Relaxed structures from a DFT study of an O vacancy holding one H in amorphous In-Hf oxide (In:Hf = 5:1)

They can include metastable forms and reference structures, such as a clean host or a free molecule. Learned potentials proposed many of the starting structures, and made any amorphous part.

A periodic cell (HHf10In50O94, charge +1), relaxed in r2SCAN:
155
Lattice="12.7366 0 0 0 12.7366 0 0 0 12.7366" pbc="T T T"
O 12.538 8.546 0.028
O 4.82 11.086 0.125
In 8.96 0.411 0.154
O 1.841 1.933 0.319
O 5.773 4.224 0.324
In 4.673 8.51 0.406
O 0.51 11.456 0.499
In 9.965 3.948 0.64
In 7.084 5.951 0.704
O 2.825 9.322 0.821
In 3.518 4.941 0.852
O 11.343 6.006 0.894
O 4.967 6.564 0.942
O 8.904 7.102 0.879
In 8.485 9.148 0.907
O 10.134 11.706 1.029
In 6.745 2.676 1.242
O 5.132 1.142 1.332
O 1.313 4.646 1.279
Hf 6.068 12.12 1.449
In 0.225 2.75 1.532
In 1.3 8.057 1.555
O 8.241 4.362 1.719
O 7.668 0.75 1.914
In 3.128 1.434 1.994
O 2.812 12.015 1.964
O 10.942 2.753 2.099
O 7.621 10.68 2.154
O 10.103 9.101 2.332
O 3.52 3.515 2.404
O 2.781 6.684 2.433
O 5.036 8.944 2.623
In 0.663 11.794 2.58
O 0.946 1.122 2.688
In 10.654 7.078 2.694
O 6.891 6.264 2.924
In 3.419 10.246 2.932
Hf 9.618 11.033 2.914
O 1.328 9.73 3.006
O 0.082 7.194 3.097
In 4.93 6.916 3.245
O 5.335 11.568 3.298
O 6.571 3.127 3.382
In 1.417 5.371 3.38
O 11.628 10.979 3.553
O 0.402 3.53 3.668
Hf 7.977 4.79 3.83
O 9.973 5.476 3.832
In 7.983 1.385 3.914
O 9.563 12.721 4.047
In 11.057 3.298 4.14
In 6.497 9.9 4.074
In 4.644 3.316 4.164
O 3.472 1.449 4.252
O 9.031 3.038 4.425
In 12.625 9.111 4.354
O 4.445 5.405 4.543
O 8.513 10.139 4.493
In 1.229 1.717 4.697
O 10.945 8.039 4.836
O 3.329 10.564 5.006
O 0.804 12.309 4.959
O 5.763 8.146 5.132
In 4.631 12.469 5.148
O 6.488 0.82 5.24
In 11.328 12.44 5.205
O 1.88 5.025 5.38
O 11.867 1.666 5.49
O 8.691 7.264 5.588
O 7.28 4.943 5.727
Hf 9.484 9.141 5.892
O 11.277 4.312 6.007
In 10.469 6.228 6.006
O 5.789 10.85 6.114
O 4.53 3.479 6.334
O 3.09 7.468 6.339
O 0.536 9.497 6.304
O 10.713 10.789 6.287
Hf 3.622 5.529 6.417
In 4.32 9.182 6.352
In 6.917 6.941 6.533
In 1.87 11.323 6.463
O 1.503 2.319 6.747
O 3.414 0.01 6.864
In 0.599 4.427 6.927
In 7.245 0.867 7.133
O 12.687 6.45 7.226
O 8.152 2.678 7.334
O 7.991 9.261 7.26
In 3.51 2.017 7.414
In 6.418 3.918 7.394
O 5.372 5.87 7.481
In 1.462 7.977 7.528
In 10.102 3.287 7.597
O 10.442 8.214 7.597
In 12.659 1.324 7.778
O 2.716 9.851 7.766
In 11.875 10.11 7.912
O 10.616 1.021 7.994
O 2.436 4.923 8.02
O 5.57 1.623 8.129
O 9.901 5.461 8.134
In 6.58 10.612 8.069
O 0.463 11.943 8.097
O 12.125 3.361 8.33
O 5.239 8.901 8.306
O 7.896 12.202 8.408
O 7.624 6.988 8.686
In 11.483 6.8 8.888
Hf 8.902 8.737 9.037
O 0.068 8.629 9.103
O 10.125 10.311 9.05
H 2.268 7.387 9.321
In 9.937 12.302 9.316
O 3.315 2.176 9.5
O 7.077 4.073 9.498
In 3.679 9.879 9.559
O 9.696 3.429 9.813
In 5.816 7.296 9.767
O 5.181 11.443 9.798
Hf 8.633 5.451 9.945
In 4.805 0.765 9.965
O 7.44 9.748 9.966
O 0.438 1.463 10.055
In 2.547 5.437 10.081
O 4.545 5.766 10.157
O 9.739 7.297 10.186
In 0.865 12.087 10.25
In 11.73 3.053 10.366
In 8.04 2.288 10.486
O 0.981 4.056 10.672
O 11.683 11.621 10.713
O 1.966 10.204 10.801
O 9.263 0.663 10.851
O 12.122 6.568 10.883
In 5.468 4.123 11.005
In 0.962 8.265 11.005
O 4.787 8.842 11.001
O 2.728 0.12 11.111
O 6.035 2.001 11.075
Hf 2.101 2.325 11.128
O 7.082 6.153 11.229
Hf 6.285 10.497 11.422
O 3.386 3.894 11.684
O 9.611 5.291 11.707
O 1.972 6.622 11.899
O 9.942 9.194 12.114
Hf 10.451 7.173 12.163
O 11.808 3.406 12.394
In 0.272 5.295 12.358
O 7.261 11.909 12.419
In 11.507 10.557 12.51
O 8.48 2.463 12.608
O 6.697 8.981 12.681
In 2.611 11.314 12.673

A periodic cell (HHf10In50O94, charge +1), relaxed in HSE06:
155
Lattice="12.7366 0 0 0 12.7366 0 0 0 12.7366" pbc="T T T"
O 12.582 8.539 0.042
In 8.94 0.367 0.149
O 4.802 11.082 0.139
O 1.867 2.017 0.346
O 5.781 4.196 0.307
In 4.654 8.489 0.418
In 9.979 3.956 0.642
O 0.486 11.41 0.564
In 7.053 5.936 0.711
In 3.56 4.821 0.787
O 2.826 9.318 0.844
O 11.329 6.012 0.899
O 4.888 6.524 0.927
O 8.851 7.096 0.853
In 8.466 9.135 0.903
O 10.115 11.687 1.038
In 6.749 2.656 1.237
O 5.132 1.126 1.327
O 1.373 4.724 1.267
In 0.271 2.806 1.548
Hf 6.057 12.101 1.457
In 1.282 8.11 1.613
O 8.235 4.359 1.69
O 7.657 0.738 1.908
In 3.134 1.407 2.001
O 2.804 11.998 1.986
O 10.999 2.823 2.096
O 7.62 10.66 2.155
O 10.073 9.073 2.341
O 3.55 3.484 2.377
O 2.742 6.817 2.562
O 5.031 8.931 2.633
In 0.662 11.8 2.613
O 0.952 1.129 2.687
In 10.659 7.08 2.703
O 6.829 6.228 2.899
Hf 9.607 11.006 2.922
In 3.418 10.232 2.954
O 0.048 7.218 3.114
O 1.323 9.75 3.056
In 4.879 6.904 3.235
O 5.337 11.546 3.312
O 6.561 3.104 3.367
In 1.426 5.425 3.394
O 11.621 10.97 3.564
O 0.434 3.565 3.658
Hf 7.963 4.767 3.793
O 9.935 5.513 3.836
In 7.994 1.369 3.892
O 9.554 12.699 4.048
In 4.64 3.309 4.145
In 11.075 3.301 4.139
In 6.487 9.882 4.087
O 3.478 1.445 4.241
O 9.042 3.033 4.331
In 12.612 9.119 4.389
O 4.414 5.387 4.528
O 8.499 10.117 4.498
In 1.219 1.714 4.689
O 10.942 8.042 4.876
O 3.336 10.56 5.019
O 0.796 12.313 4.98
In 4.65 12.463 5.146
O 6.531 0.779 5.227
O 5.757 8.146 5.151
In 11.322 12.443 5.197
O 11.855 1.668 5.431
O 1.853 5.065 5.394
O 8.684 7.285 5.649
O 7.281 4.933 5.691
Hf 9.485 9.156 5.916
O 11.265 4.328 5.999
In 10.437 6.224 5.998
O 5.78 10.842 6.127
O 4.511 3.465 6.302
O 0.543 9.496 6.325
O 10.728 10.8 6.29
Hf 3.617 5.516 6.409
O 3.11 7.461 6.386
In 4.319 9.182 6.367
In 6.9 6.909 6.514
In 1.883 11.333 6.469
O 1.482 2.3 6.735
O 3.431 0.027 6.837
In 0.595 4.44 6.928
In 7.308 0.887 7.095
O 8.201 2.697 7.247
O 12.706 6.448 7.277
O 8.012 9.317 7.287
In 3.492 2.024 7.389
In 6.429 3.889 7.353
O 5.389 5.822 7.446
In 1.47 7.983 7.549
In 10.122 3.303 7.612
O 10.439 8.24 7.625
In 12.673 1.319 7.811
O 2.727 9.876 7.768
In 11.879 10.115 7.916
O 10.636 1.009 7.992
O 5.628 1.706 8.045
O 2.457 4.85 8.013
O 9.903 5.475 8.136
In 6.575 10.625 8.071
O 0.467 11.94 8.116
O 12.137 3.363 8.316
O 5.231 8.931 8.328
O 7.863 12.234 8.408
O 7.6 7.023 8.697
In 11.475 6.828 8.893
Hf 8.897 8.77 9.05
O 0.057 8.64 9.119
O 10.135 10.339 9.056
H 2.287 7.391 9.262
In 9.929 12.317 9.319
O 3.324 2.002 9.477
O 7.129 4.072 9.453
In 3.664 9.903 9.566
O 9.747 3.428 9.812
In 5.801 7.324 9.77
O 5.164 11.484 9.809
In 4.98 0.818 9.857
Hf 8.628 5.473 9.922
O 0.428 1.469 10.045
In 2.563 5.404 10.049
O 7.431 9.778 9.98
O 4.551 5.774 10.102
O 9.712 7.311 10.192
In 0.828 12.075 10.274
In 11.786 3.094 10.366
In 8.11 2.332 10.534
O 1.023 4.025 10.682
O 1.962 10.181 10.806
O 11.663 11.632 10.766
O 9.21 0.631 10.851
O 12.081 6.555 10.887
O 6.099 2.053 11.033
In 5.539 4.189 10.974
In 0.953 8.264 11.004
O 4.77 8.855 11.007
Hf 2.13 2.263 11.126
O 2.568 0.094 11.221
O 7.03 6.106 11.225
Hf 6.246 10.492 11.433
O 3.451 3.844 11.602
O 9.571 5.281 11.7
O 1.965 6.598 11.778
O 9.955 9.176 12.148
Hf 10.419 7.144 12.17
In 0.294 5.317 12.345
O 11.826 3.459 12.389
O 7.236 11.893 12.431
In 11.503 10.541 12.538
O 8.52 2.433 12.64
O 6.668 8.975 12.691
In 2.572 11.286 12.703

A periodic cell (Hf10In50O95), relaxed in r2SCAN:
155
Lattice="12.7366 0 0 0 12.7366 0 0 0 12.7366" pbc="T T T"
In 8.946 0.403 0.117
O 4.812 11.124 0.09
O 5.886 4.221 0.23
O 1.828 1.911 0.308
In 4.679 8.483 0.411
O 0.512 11.49 0.442
In 9.985 3.963 0.614
In 7.119 5.954 0.659
O 2.854 9.344 0.822
In 3.46 5.019 0.881
O 11.355 6.027 0.879
O 4.999 6.541 0.946
O 8.943 7.114 0.869
In 8.484 9.157 0.892
O 10.142 11.721 1.004
In 6.775 2.691 1.236
O 5.15 1.157 1.315
O 1.281 4.599 1.33
In 1.335 7.979 1.436
Hf 6.069 12.125 1.42
In 0.219 2.727 1.538
O 8.275 4.369 1.718
O 7.676 0.763 1.895
O 2.814 12.028 1.934
In 3.142 1.449 1.969
O 10.942 2.774 2.093
O 7.627 10.702 2.142
O 10.095 9.116 2.323
O 3.582 3.519 2.37
O 2.825 6.644 2.478
In 0.666 11.785 2.526
O 5.042 8.942 2.62
O 0.944 1.114 2.687
In 10.655 7.088 2.672
O 6.921 6.273 2.906
O 1.319 9.717 2.934
In 3.407 10.24 2.895
Hf 9.619 11.046 2.888
O 0.103 7.192 3.045
In 4.957 6.91 3.245
O 5.332 11.577 3.275
O 6.595 3.141 3.378
In 1.386 5.377 3.386
O 11.636 10.986 3.52
O 0.4 3.514 3.702
Hf 7.994 4.809 3.826
O 9.989 5.481 3.821
In 7.991 1.393 3.901
O 9.581 0.004 4.016
In 11.059 3.303 4.144
In 6.49 9.916 4.058
O 3.477 1.461 4.22
In 4.662 3.309 4.158
In 12.655 9.098 4.312
O 9.037 3.041 4.449
O 8.505 10.17 4.48
O 4.517 5.392 4.558
In 1.248 1.708 4.697
O 10.957 8.049 4.807
O 0.808 12.31 4.94
O 3.323 10.571 4.969
O 5.764 8.152 5.118
In 4.619 12.473 5.129
O 6.484 0.826 5.216
In 11.348 12.438 5.165
O 1.915 5.013 5.36
O 11.875 1.662 5.505
O 8.679 7.285 5.521
O 7.324 4.974 5.74
Hf 9.477 9.151 5.864
O 11.277 4.332 6.002
In 10.448 6.246 6.002
O 5.769 10.853 6.109
O 4.579 3.469 6.347
O 3.081 7.466 6.315
In 4.308 9.185 6.33
O 0.541 9.503 6.273
O 10.702 10.805 6.257
Hf 3.647 5.546 6.394
In 1.871 11.329 6.446
In 6.928 6.986 6.537
O 1.515 2.333 6.747
O 3.375 0.057 6.813
In 0.614 4.435 6.901
In 7.21 0.851 7.125
O 12.731 6.453 7.234
O 7.978 9.257 7.238
In 3.518 2.046 7.449
O 8.125 2.664 7.384
In 6.449 3.965 7.395
O 5.385 5.886 7.496
O 10.419 8.193 7.545
In 10.093 3.297 7.595
In 1.478 8 7.562
In 12.647 1.34 7.75
O 2.743 9.882 7.725
In 11.872 10.125 7.866
O 10.604 1.057 7.998
O 2.476 4.881 7.974
O 5.524 1.503 8.144
O 9.909 5.461 8.12
In 6.529 10.587 8.083
O 0.455 11.967 8.074
O 12.135 3.381 8.312
O 5.25 8.82 8.279
O 7.897 12.16 8.348
O 7.653 6.978 8.656
In 11.502 6.818 8.87
Hf 8.903 8.74 9.018
O 10.124 10.311 9.011
O 12.725 8.67 9.082
In 9.917 12.302 9.277
O 7.069 4.083 9.538
O 2.398 7.562 9.509
O 3.402 2.286 9.554
In 3.589 9.583 9.564
O 9.709 3.434 9.81
In 5.831 7.228 9.756
O 5.134 11.339 9.779
In 4.75 0.661 9.969
O 0.47 1.506 10.039
In 2.589 5.478 9.99
Hf 8.647 5.471 9.953
O 7.448 9.741 9.956
O 4.589 5.681 10.217
O 9.789 7.314 10.157
In 0.869 12.105 10.226
In 11.756 3.108 10.343
In 8.034 2.294 10.461
O 1.029 4.145 10.655
O 11.665 11.686 10.678
O 9.197 0.631 10.81
O 1.947 10.254 10.803
O 12.176 6.561 10.865
O 6.035 1.898 11.046
In 5.371 3.941 10.984
In 0.967 8.26 10.979
O 4.839 8.787 11.022
O 2.753 0.172 11.072
Hf 2.108 2.357 11.134
O 7.191 6.293 11.21
Hf 6.264 10.475 11.398
O 9.665 5.311 11.691
O 3.352 3.908 11.776
Hf 10.493 7.226 12.14
O 9.898 9.227 12.072
O 1.889 6.763 12.332
O 11.843 3.404 12.376
In 0.286 5.303 12.388
O 7.258 11.888 12.405
In 11.498 10.581 12.452
O 8.511 2.466 12.582
In 2.622 11.324 12.636
O 12.446 8.59 12.694
O 6.683 9.001 12.714

A periodic cell (Hf10In50O95), relaxed in HSE06:
155
Lattice="12.7366 0 0 0 12.7366 0 0 0 12.7366" pbc="T T T"
In 8.929 0.368 0.11
O 4.802 11.126 0.097
O 5.956 4.202 0.203
O 1.835 1.936 0.321
In 4.679 8.471 0.423
O 0.516 11.477 0.457
In 9.992 3.956 0.607
In 7.119 5.94 0.655
O 8.907 7.118 0.843
O 2.866 9.337 0.84
In 3.42 5.02 0.884
O 11.345 6.053 0.882
O 4.981 6.52 0.925
In 8.473 9.151 0.882
O 10.137 11.711 1.002
In 6.781 2.675 1.243
O 5.155 1.144 1.32
O 1.262 4.611 1.338
In 1.332 7.989 1.437
Hf 6.068 12.111 1.429
In 0.24 2.736 1.549
O 8.29 4.362 1.708
O 7.671 0.753 1.899
O 2.817 12.016 1.941
In 3.152 1.439 1.963
O 10.983 2.824 2.094
O 7.634 10.689 2.139
O 3.605 3.507 2.336
O 10.075 9.089 2.327
O 2.816 6.629 2.475
In 0.676 11.779 2.523
O 5.03 8.92 2.642
O 0.947 1.106 2.688
In 10.67 7.091 2.683
O 6.896 6.238 2.89
O 1.322 9.713 2.949
In 3.406 10.23 2.907
Hf 9.616 11.021 2.884
O 0.105 7.202 3.044
In 4.95 6.888 3.23
O 5.338 11.551 3.289
O 6.591 3.122 3.374
In 1.368 5.391 3.392
O 11.644 10.975 3.508
O 0.417 3.511 3.721
Hf 7.999 4.784 3.798
O 9.977 5.505 3.827
In 7.999 1.368 3.901
O 9.585 12.718 4.008
In 4.658 3.308 4.134
In 6.485 9.902 4.081
O 3.486 1.465 4.202
In 11.075 3.288 4.155
In 12.66 9.104 4.325
O 9.05 3.024 4.388
O 4.492 5.38 4.54
O 8.5 10.149 4.478
In 1.253 1.689 4.694
O 10.973 8.048 4.828
O 0.809 12.302 4.947
O 3.329 10.555 4.976
O 5.766 8.152 5.137
In 11.357 12.425 5.139
In 4.633 12.465 5.127
O 6.513 0.788 5.219
O 1.887 5.061 5.364
O 11.873 1.641 5.492
O 8.69 7.304 5.558
O 7.344 4.983 5.716
Hf 9.491 9.162 5.879
O 11.26 4.334 6.006
In 10.424 6.236 5.996
O 5.756 10.841 6.124
O 4.587 3.458 6.332
In 4.308 9.179 6.346
O 0.548 9.503 6.28
O 10.728 10.811 6.255
Hf 3.644 5.537 6.384
O 3.091 7.463 6.359
In 1.881 11.326 6.446
In 6.932 6.979 6.526
O 1.507 2.328 6.734
O 3.364 0.071 6.768
In 0.61 4.443 6.9
In 7.205 0.873 7.132
O 7.996 9.292 7.25
O 8.131 2.68 7.334
O 0.009 6.446 7.281
In 3.515 2.044 7.433
In 6.465 3.979 7.362
O 5.4 5.869 7.454
In 10.093 3.305 7.626
In 1.474 8.004 7.572
O 10.42 8.21 7.562
In 12.649 1.344 7.749
O 2.744 9.884 7.732
In 11.882 10.141 7.873
O 10.619 1.077 8.032
O 2.486 4.852 7.959
O 5.507 1.483 8.128
O 9.91 5.468 8.127
In 6.53 10.595 8.085
O 0.465 11.981 8.085
O 12.142 3.385 8.306
O 5.244 8.837 8.3
O 7.898 12.164 8.313
O 7.64 7.003 8.655
In 11.492 6.84 8.874
Hf 8.904 8.764 9.02
O 10.136 10.337 9.012
O 12.726 8.683 9.081
In 9.902 12.318 9.274
O 3.373 2.242 9.534
O 7.091 4.08 9.519
O 2.375 7.551 9.523
In 3.579 9.587 9.57
O 9.724 3.428 9.821
In 5.832 7.246 9.768
O 5.126 11.36 9.786
Hf 8.639 5.486 9.949
In 4.758 0.678 9.961
In 2.598 5.47 9.954
O 7.443 9.759 9.962
O 0.471 1.525 10.054
O 4.594 5.677 10.162
O 9.774 7.325 10.158
In 0.867 12.121 10.238
In 11.78 3.125 10.337
In 8.046 2.316 10.503
O 1.053 4.165 10.664
O 11.672 11.705 10.698
O 9.128 0.602 10.802
O 1.948 10.253 10.806
O 12.156 6.568 10.866
O 6.032 1.931 11.012
In 5.395 3.978 10.982
In 0.955 8.26 10.981
O 4.827 8.791 11.027
O 2.729 0.169 11.097
Hf 2.119 2.362 11.139
O 7.169 6.288 11.198
Hf 6.238 10.478 11.398
O 9.645 5.312 11.693
O 3.379 3.917 11.771
Hf 10.476 7.226 12.143
O 9.9 9.231 12.089
O 11.846 3.433 12.362
In 0.275 5.32 12.39
O 1.853 6.781 12.361
O 7.237 11.881 12.416
In 11.502 10.585 12.451
O 8.536 2.434 12.604
In 2.617 11.31 12.644
O 12.454 8.613 12.686
O 6.663 9.014 12.725

A periodic cell (HHf10In50O94, charge -1), relaxed in r2SCAN:
155
Lattice="12.7366 0 0 0 12.7366 0 0 0 12.7366" pbc="T T T"
O 6.678 9.008 0.009
In 8.948 0.39 0.087
O 6.012 4.242 0.103
O 4.81 11.15 0.085
O 1.733 1.844 0.32
In 4.663 8.485 0.398
O 0.493 11.492 0.468
In 9.986 3.977 0.597
In 7.133 5.967 0.618
O 2.854 9.377 0.818
In 3.403 5.068 0.893
O 11.349 6.036 0.863
O 4.993 6.537 0.935
O 8.936 7.13 0.866
In 8.483 9.172 0.896
O 10.121 11.714 1.015
In 6.776 2.695 1.167
O 5.143 1.164 1.318
O 1.24 4.579 1.339
Hf 6.059 12.128 1.43
In 0.187 2.708 1.532
In 1.328 8.017 1.462
O 8.291 4.385 1.706
O 7.67 0.762 1.867
In 3.121 1.462 1.93
O 2.802 12.041 1.951
O 10.921 2.758 2.078
O 7.611 10.697 2.181
O 10.092 9.117 2.312
O 3.565 3.517 2.353
O 2.821 6.643 2.496
In 0.65 11.767 2.537
O 5.032 8.943 2.63
O 0.881 1.089 2.696
In 10.637 7.087 2.657
O 6.934 6.285 2.892
In 3.414 10.258 2.913
Hf 9.603 11.038 2.899
O 0.082 7.205 3.037
O 1.329 9.713 2.957
In 4.969 6.909 3.221
O 6.608 3.13 3.309
O 5.315 11.575 3.291
In 1.331 5.383 3.353
O 11.621 10.962 3.531
O 0.385 3.502 3.732
Hf 8.001 4.802 3.796
O 9.991 5.482 3.818
In 7.97 1.38 3.868
O 9.562 12.725 4.027
In 4.689 3.236 4.091
In 11.039 3.225 4.136
In 6.489 9.923 4.079
O 3.456 1.42 4.176
In 12.652 9.093 4.327
O 9.012 3.026 4.418
O 4.55 5.342 4.485
O 8.517 10.144 4.501
In 1.238 1.637 4.677
O 10.949 8.054 4.791
O 3.323 10.561 5.003
O 0.808 12.244 4.957
O 5.783 8.147 5.135
O 6.464 0.829 5.192
In 11.338 12.393 5.178
In 4.591 12.486 5.159
O 1.883 5.117 5.32
O 11.846 1.609 5.475
O 8.723 7.262 5.584
O 7.326 4.97 5.715
Hf 9.5 9.133 5.887
O 11.223 4.24 5.987
In 10.505 6.214 5.984
O 5.761 10.856 6.123
O 4.668 3.406 6.231
Hf 3.697 5.47 6.281
O 3.145 7.409 6.32
O 0.567 9.433 6.286
O 10.737 10.773 6.29
In 4.316 9.165 6.358
In 6.947 6.963 6.544
In 1.886 11.316 6.497
O 1.457 2.266 6.683
O 3.349 0.117 6.848
In 0.584 4.366 6.774
In 7.179 0.856 7.109
O 12.576 6.39 7.061
O 8.007 9.263 7.259
O 8.131 2.649 7.387
In 6.459 3.938 7.365
In 3.468 2.187 7.479
O 5.374 5.861 7.485
In 1.465 7.859 7.497
In 10.09 3.291 7.626
O 10.467 8.224 7.593
O 2.643 4.412 7.735
In 12.64 1.316 7.753
O 2.726 9.813 7.753
In 11.913 10.057 7.892
O 10.61 1.074 8.034
O 5.514 1.544 8.136
O 9.893 5.46 8.126
In 6.548 10.582 8.084
O 0.438 11.931 8.099
O 7.939 12.134 8.245
O 12.16 3.401 8.299
O 5.238 8.84 8.307
O 7.625 7.01 8.659
In 11.54 6.759 8.864
Hf 8.923 8.755 9.039
O 0.119 8.576 9.076
O 10.198 10.304 9.076
In 9.904 12.299 9.278
O 7.032 4.12 9.516
In 2.333 5.584 9.497
O 3.471 2.374 9.604
In 3.596 9.765 9.62
In 5.726 7.173 9.718
O 9.719 3.44 9.827
O 5.147 11.374 9.778
Hf 8.608 5.502 9.937
In 4.756 0.705 9.975
O 0.509 1.525 9.99
O 7.504 9.826 9.963
O 9.8 7.308 10.143
H 2.654 8.133 10.122
O 4.334 5.696 10.172
In 11.803 3.123 10.33
In 0.821 12.178 10.268
In 8.011 2.343 10.471
O 1.078 4.122 10.678
O 9.016 0.574 10.761
O 1.885 10.417 10.826
O 11.598 11.83 10.762
In 5.251 3.97 10.921
O 12.162 6.56 10.882
In 1.036 8.277 11.03
O 4.884 8.832 11.022
O 2.807 0.242 11.094
O 6.03 1.938 11.058
Hf 2.161 2.395 11.181
O 7.123 6.348 11.16
Hf 6.282 10.467 11.408
O 9.584 5.341 11.699
O 3.422 3.747 11.991
Hf 10.486 7.232 12.127
O 9.883 9.231 12.063
O 11.827 3.429 12.362
In 0.312 5.31 12.365
O 1.854 6.803 12.466
In 11.483 10.597 12.451
O 7.268 11.855 12.453
O 8.558 2.454 12.576
In 2.617 11.384 12.65
O 12.442 8.63 12.662

A periodic cell (HHf10In50O94, charge -1), relaxed in HSE06:
155
Lattice="12.7366 0 0 0 12.7366 0 0 0 12.7366" pbc="T T T"
O 6.665 9.032 0.013
In 8.935 0.364 0.091
O 6.056 4.221 0.103
O 4.805 11.151 0.096
O 1.75 1.882 0.336
In 4.67 8.483 0.404
O 0.5 11.489 0.48
In 9.987 3.967 0.591
In 7.128 5.953 0.621
O 8.893 7.132 0.831
O 2.868 9.368 0.834
In 3.375 5.06 0.889
O 11.336 6.06 0.867
O 4.977 6.526 0.912
In 8.476 9.166 0.884
O 10.117 11.703 1.014
In 6.779 2.68 1.188
O 5.15 1.151 1.325
O 1.226 4.595 1.341
Hf 6.062 12.115 1.44
In 0.209 2.719 1.545
In 1.331 8.02 1.456
O 8.303 4.378 1.699
O 7.667 0.752 1.881
In 3.132 1.45 1.931
O 2.808 12.028 1.958
O 10.959 2.799 2.079
O 7.62 10.684 2.176
O 3.584 3.506 2.323
O 10.073 9.088 2.312
O 2.813 6.627 2.482
In 0.661 11.762 2.535
O 0.887 1.081 2.697
In 10.661 7.09 2.671
O 5.023 8.921 2.653
O 6.909 6.249 2.878
In 3.415 10.247 2.923
Hf 9.601 11.011 2.898
O 0.092 7.213 3.034
O 1.333 9.709 2.965
In 4.961 6.887 3.2
O 6.603 3.112 3.314
O 5.325 11.55 3.304
In 1.325 5.392 3.359
O 11.631 10.952 3.517
O 0.403 3.499 3.742
Hf 8.012 4.782 3.775
O 9.983 5.509 3.824
In 7.977 1.356 3.878
O 9.559 12.695 4.027
In 4.681 3.245 4.072
In 11.057 3.205 4.144
In 6.485 9.907 4.101
O 3.465 1.425 4.162
In 12.663 9.099 4.338
O 9.027 3.01 4.357
O 4.512 5.341 4.467
O 8.512 10.109 4.495
In 1.238 1.619 4.676
O 10.969 8.055 4.805
O 3.332 10.546 5.007
O 0.81 12.233 4.965
O 6.493 0.788 5.204
O 5.792 8.146 5.159
In 11.346 12.378 5.156
In 4.604 12.477 5.154
O 1.853 5.154 5.327
O 11.844 1.586 5.448
O 8.749 7.264 5.639
O 7.332 4.971 5.689
Hf 9.516 9.134 5.898
O 11.209 4.23 5.991
In 10.514 6.205 5.985
O 5.751 10.845 6.136
O 4.664 3.403 6.213
Hf 3.687 5.467 6.277
O 0.573 9.427 6.295
O 10.761 10.771 6.282
O 3.148 7.407 6.359
In 4.316 9.158 6.374
In 6.953 6.946 6.532
In 1.896 11.312 6.495
O 1.44 2.261 6.674
O 3.345 0.126 6.802
In 0.579 4.37 6.78
In 7.174 0.875 7.125
O 12.554 6.384 7.078
O 8.137 2.664 7.326
In 6.464 3.941 7.336
O 8.028 9.299 7.268
In 3.461 2.182 7.449
O 5.389 5.838 7.443
In 1.457 7.853 7.508
In 10.088 3.293 7.649
O 10.472 8.246 7.615
O 2.635 4.41 7.723
In 12.644 1.316 7.767
O 2.731 9.821 7.757
In 11.921 10.071 7.899
O 10.623 1.077 8.048
O 5.5 1.552 8.12
O 9.899 5.461 8.144
In 6.552 10.589 8.084
O 0.452 11.941 8.108
O 12.16 3.395 8.298
O 5.235 8.861 8.325
O 7.922 12.153 8.253
O 7.612 7.031 8.657
In 11.528 6.778 8.871
Hf 8.924 8.779 9.039
O 0.119 8.586 9.075
O 10.2 10.333 9.068
In 9.897 12.316 9.286
O 7.056 4.112 9.494
In 2.335 5.592 9.484
O 3.402 2.305 9.558
In 3.588 9.779 9.623
In 5.728 7.204 9.727
O 9.726 3.421 9.834
O 5.132 11.399 9.785
Hf 8.599 5.511 9.93
In 4.749 0.728 9.964
O 0.495 1.529 10.01
O 7.495 9.838 9.968
O 4.352 5.702 10.121
O 9.775 7.319 10.147
H 2.649 8.154 10.14
In 11.815 3.132 10.33
In 0.824 12.189 10.282
In 8.018 2.354 10.511
O 1.083 4.131 10.685
O 9.007 0.575 10.77
O 1.892 10.433 10.828
O 11.612 11.823 10.771
In 5.293 4.029 10.932
O 12.14 6.569 10.882
O 6.018 1.977 11.014
In 1.028 8.28 11.026
O 4.875 8.846 11.027
O 2.792 0.248 11.129
Hf 2.168 2.404 11.181
O 7.09 6.322 11.15
Hf 6.259 10.481 11.404
O 9.57 5.335 11.694
O 3.446 3.77 11.958
Hf 10.463 7.225 12.13
O 9.896 9.233 12.081
O 11.823 3.454 12.352
In 0.297 5.321 12.363
O 1.826 6.807 12.464
In 11.493 10.599 12.454
O 7.249 11.865 12.455
O 8.562 2.427 12.602
O 12.466 8.654 12.658
In 2.617 11.375 12.658
